Relaxed crystal structures

Sr5Co2N4 (P4/ncc), relaxed in r2SCAN:
{"group": "P4/ncc", "origin": 2, "cell": {"a": 8.659, "c": 12.354}, "sites": [["Sr", "4c", 0.25, 0.25, 0.1542], ["Sr", "16g", 0.0765, 0.6324, 0.0987], ["Co", "8f", 0.0908, 0.9092, 0.25], ["N", "16g", 0.0479, 0.6415, 0.8873]]}

NaSr2CoN3 (P21/m), relaxed in r2SCAN:
{"group": "P2_1/m", "cell": {"a": 7.298, "b": 5.103, "c": 7.878, "beta": 119.35}, "sites": [["Na", "2e", 0.3699, 0.25, 0.3023], ["Sr", "2e", 0.7154, 0.25, 0.0773], ["Sr", "2e", 0.903, 0.25, 0.6251], ["Co", "2e", 0.3462, 0.25, 0.6588], ["N", "2e", 0.6088, 0.25, 0.7226], ["N", "2e", 0.3073, 0.25, 0.8588], ["N", "2e", 0.1188, 0.25, 0.4309]]}

NaBa2CoN3 (P21/m), relaxed in r2SCAN:
{"group": "P2_1/m", "cell": {"a": 7.796, "b": 4.983, "c": 8.751, "beta": 114.43}, "sites": [["Na", "2e", 0.416, 0.25, 0.3632], ["Ba", "2e", 0.704, 0.25, 0.0369], ["Ba", "2e", 0.9178, 0.25, 0.6372], ["Co", "2e", 0.3591, 0.25, 0.6704], ["N", "2e", 0.5903, 0.25, 0.7017], ["N", "2e", 0.3253, 0.25, 0.8514], ["N", "2e", 0.1674, 0.25, 0.4811]]}

KBa2CoN3 (P21/m), relaxed in r2SCAN:
{"group": "P2_1/m", "cell": {"a": 7.805, "b": 5.526, "c": 8.267, "beta": 120.19}, "sites": [["K", "2e", 0.3633, 0.25, 0.2831], ["Ba", "2e", 0.7159, 0.25, 0.0765], ["Ba", "2e", 0.8972, 0.25, 0.6258], ["Co", "2e", 0.3327, 0.25, 0.6629], ["N", "2e", 0.5699, 0.25, 0.7061], ["N", "2e", 0.3093, 0.25, 0.8585], ["N", "2e", 0.1199, 0.25, 0.448]]}

Sr10Co4N9 (P4/n), relaxed in r2SCAN:
{"group": "P4/n", "origin": 2, "cell": {"a": 8.619, "c": 12.528}, "sites": [["Sr", "2c", 0.25, 0.25, 0.192], ["Sr", "2c", 0.25, 0.25, 0.616], ["Sr", "8g", 0.0769, 0.6256, 0.0954], ["Sr", "8g", 0.5418, 0.3514, 0.407], ["Co", "8g", 0.0931, 0.8856, 0.25], ["N", "8g", 0.0598, 0.6373, 0.8854], ["N", "8g", 0.5508, 0.3505, 0.6154], ["N", "2c", 0.25, 0.25, 0.3919]]}

NaCa2CoN3 (Cmcm), relaxed in r2SCAN:
{"group": "Cmcm", "cell": {"a": 8.717, "b": 9.81, "c": 4.893}, "sites": [["Na", "4c", 0, 0.1047, 0.25], ["Ca", "8g", 0.2729, 0.1234, 0.75], ["Co", "4c", 0.5, 0.1893, 0.25], ["N", "8g", 0.6894, 0.1285, 0.25], ["N", "4c", 0.5, 0.3642, 0.25]]}

Na5Ca7Co4N12 (Pm), relaxed in r2SCAN:
{"group": "Pm", "cell": {"a": 6.477, "b": 9.789, "c": 6.635, "beta": 97.57}, "sites": [["Na", "1a", 0.8912, 0, 0.1051], ["Na", "1a", 0.3971, 0, 0.1583], ["Ca", "1a", 0.8366, 0, 0.5936], ["Co", "1a", 0.2986, 0, 0.7024], ["N", "1a", 0.5534, 0, 0.7969], ["N", "1a", 0.1907, 0, 0.4582], ["N", "1a", 0.1237, 0, 0.8631], ["Na", "1b", 0.8953, 0.5, 0.1047], ["Ca", "1b", 0.3965, 0.5, 0.1485], ["Ca", "1b", 0.8464, 0.5, 0.6017], ["Co", "1b", 0.3114, 0.5, 0.6906], ["N", "1b", 0.5643, 0.5, 0.823], ["N", "1b", 0.1843, 0.5, 0.4401], ["N", "1b", 0.1347, 0.5, 0.862], ["Na", "2c", 0.1072, 0.2494, 0.9011], ["Ca", "2c", 0.6023, 0.2505, 0.8558], ["Ca", "2c", 0.1583, 0.2502, 0.3973], ["Co", "2c", 0.6897, 0.2492, 0.3104], ["N", "2c", 0.4383, 0.2549, 0.1787], ["N", "2c", 0.8141, 0.2493, 0.5621], ["N", "2c", 0.8672, 0.2456, 0.1388]]}

Na5Ca7Co4N12 (Pm), relaxed in PBEsol:
{"group": "Pm", "cell": {"a": 6.426, "b": 9.744, "c": 6.561, "beta": 99.73}, "sites": [["Na", "1a", 0.8912, 0, 0.1051], ["Na", "1a", 0.3946, 0, 0.1638], ["Ca", "1a", 0.8283, 0, 0.5883], ["Co", "1a", 0.2952, 0, 0.7002], ["N", "1a", 0.558, 0, 0.7992], ["N", "1a", 0.1752, 0, 0.4491], ["N", "1a", 0.1192, 0, 0.8604], ["Na", "1b", 0.8942, 0.5, 0.1049], ["Ca", "1b", 0.3963, 0.5, 0.1573], ["Ca", "1b", 0.8347, 0.5, 0.6004], ["Co", "1b", 0.3051, 0.5, 0.6961], ["N", "1b", 0.5632, 0.5, 0.8178], ["N", "1b", 0.1916, 0.5, 0.4411], ["N", "1b", 0.1313, 0.5, 0.8637], ["Na", "2c", 0.1001, 0.2475, 0.9034], ["Ca", "2c", 0.5951, 0.248, 0.8503], ["Ca", "2c", 0.1614, 0.2478, 0.4066], ["Co", "2c", 0.6889, 0.2534, 0.3097], ["N", "2c", 0.4342, 0.2555, 0.1918], ["N", "2c", 0.7999, 0.2517, 0.5664], ["N", "2c", 0.8646, 0.2498, 0.1439]]}

Na5Ca7Co4N12 (Pm), relaxed in r2SCAN:
{"group": "Pm", "cell": {"a": 6.842, "b": 9.864, "c": 7.451, "beta": 119.84}, "sites": [["Na", "1a", 0.37, 0, 0.302], ["Na", "1a", 0.7508, 0, 0.1431], ["Ca", "1a", 0.9253, 0, 0.6637], ["Co", "1a", 0.3818, 0, 0.724], ["N", "1a", 0.6465, 0, 0.7733], ["N", "1a", 0.3206, 0, 0.9167], ["N", "1a", 0.1577, 0, 0.4843], ["Na", "1b", 0.3587, 0.5, 0.2952], ["Ca", "1b", 0.7475, 0.5, 0.1411], ["Ca", "1b", 0.9321, 0.5, 0.6733], ["Co", "1b", 0.3817, 0.5, 0.7115], ["N", "1b", 0.6672, 0.5, 0.7975], ["N", "1b", 0.3317, 0.5, 0.9189], ["N", "1b", 0.1347, 0.5, 0.469], ["Na", "2c", 0.7082, 0.2495, 0.8156], ["Ca", "2c", 0.3173, 0.2507, 0.9635], ["Ca", "2c", 0.1277, 0.2505, 0.4264], ["Co", "2c", 0.6802, 0.2502, 0.3915], ["N", "2c", 0.3942, 0.2495, 0.3051], ["N", "2c", 0.7297, 0.2543, 0.1852], ["N", "2c", 0.928, 0.2483, 0.6342]]}

Na5Ca7Co4N12 (C2), relaxed in r2SCAN:
{"group": "C2", "cell": {"a": 8.52, "b": 9.954, "c": 9.831, "beta": 89.66}, "sites": [["Ca", "2a", 0, 0.1047, 0], ["Co", "2a", 0, 0.698, 0], ["N", "2a", 0, 0.8731, 0], ["N", "4c", 0.6938, 0.1369, -0.0033], ["Ca", "4c", 0.2789, 0.884, -0.0007], ["Na", "2b", 0, 0.1075, 0.5], ["Co", "2b", 0, 0.6956, 0.5], ["N", "2b", 0, 0.8692, 0.5], ["N", "4c", 0.6917, 0.1335, 0.5046], ["Ca", "4c", 0.2759, 0.8832, 0.4999], ["Na", "4c", 0.004, 0.8964, 0.2545], ["Co", "4c", -0.0004, 0.3045, 0.2463], ["N", "4c", 0.0053, 0.1346, 0.2409], ["N", "4c", 0.324, 0.8876, 0.2481], ["N", "4c", 0.6855, 0.8673, 0.2503], ["Ca", "4c", 0.2849, 0.1292, 0.2531], ["Na", "4c", 0.719, 0.1217, 0.2544]]}

Na5Ca7Co4N12 (Pm), relaxed in r2SCAN:
{"group": "Pm", "cell": {"a": 8.645, "b": 4.887, "c": 9.876, "beta": 88.82}, "sites": [["Na", "1a", 0, 0, 0.1047], ["Na", "1a", 0.4811, 0, 0.6107], ["Na", "1a", 0.263, 0, 0.8831], ["Ca", "1a", 0.7001, 0, 0.8897], ["Ca", "1a", 0.7684, 0, 0.3788], ["Ca", "1a", 0.2183, 0, 0.3726], ["Co", "1a", 0.4986, 0, 0.1976], ["Co", "1a", -0.0204, 0, 0.699], ["N", "1a", 0.6911, 0, 0.1356], ["N", "1a", 0.312, 0, 0.137], ["N", "1a", 0.1518, 0, 0.6172], ["N", "1a", 0.8006, 0, 0.6314], ["N", "1a", 0.4938, 0, 0.3715], ["N", "1a", -0.0221, 0, 0.8665], ["Na", "1b", -0.0012, 0.5, 0.9002], ["Na", "1b", 0.4882, 0.5, 0.3985], ["Ca", "1b", 0.7254, 0.5, 0.1298], ["Ca", "1b", 0.274, 0.5, 0.1163], ["Ca", "1b", 0.2104, 0.5, 0.6276], ["Ca", "1b", 0.7591, 0.5, 0.6281], ["Co", "1b", 0.4818, 0.5, 0.8114], ["Co", "1b", -0.0034, 0.5, 0.3136], ["N", "1b", 0.2906, 0.5, 0.8672], ["N", "1b", 0.669, 0.5, 0.8793], ["N", "1b", 0.8056, 0.5, 0.3784], ["N", "1b", 0.1852, 0.5, 0.3736], ["N", "1b", 0.4847, 0.5, 0.6367], ["N", "1b", -0.0009, 0.5, 0.1395]]}
